Relaxed surfaces of Cs2Cu2In2Te5 (I-4)

Miller indices refer to the conventional cell with roughly a = 9.9 Å, c = 15.6 Å. A slab's termination, or an adsorbate's site, needn't be the most stable one. Unless it was free, the lattice is the bulk crystal's, which may come from another functional.

A (101) slab (8 Cs, 8 Cu, 8 In and 20 Te atoms), relaxed in r2SCAN+rVV10 with the first 22 atoms held:
44
Lattice="9.9544 0 0 -4.9772 9.4043 0 0 0 32.9178" pbc="T T F"
In 7.861 2.732 12.674
Te 0 4.787 12.755
Cs -3.109 7.345 13.049
Te 8.868 0.35 13.682
Cu 0.385 2.436 13.933
In 3.959 1.972 14.399
Te 6.071 3.76 14.548
Cs 3.109 6.176 14.923
Te 0 8.753 15.229
Cu 7.221 0.717 15.628
Te 1.842 2.702 16.04
Cu 2.733 0.309 16.282
Cs -1.105 5.135 16.636
Te -3.891 7.805 16.809
Te 8.112 1.551 17.884
In 1.018 9.161 17.95
Te 2.065 6.632 18.483
Cu 4.592 8.947 18.571
In -2.884 7.946 19.392
Te 3.884 0.678 19.49
Cs 1.105 3.157 19.806
Te -2.065 5.474 20.339
Cs 3.511 0.943 8.159
Te 1.076 3.703 8.324
Te -1.894 6.771 9.359
Te 7.001 2.395 10
In 6.161 4.983 9.953
Cu -0.314 4.863 10.105
In 2.091 3.8 10.833
Te 3.888 5.955 11.083
Cs 1.021 8.392 11.437
Te 2.881 1.356 11.908
In 2.963 6.887 21.088
Te 5.028 8.915 21.209
Cs 6.889 2.045 21.555
Te 3.848 4.468 22.22
Cu 5.363 6.549 22.37
In -0.953 6.188 22.749
Te 1.26 7.863 23.129
Cu 1.571 5.23 23.156
Cs 2.859 0.925 23.573
Te -0.064 3.369 23.727
Te -3.125 6.793 24.5
Cu -1.88 4.701 24.635
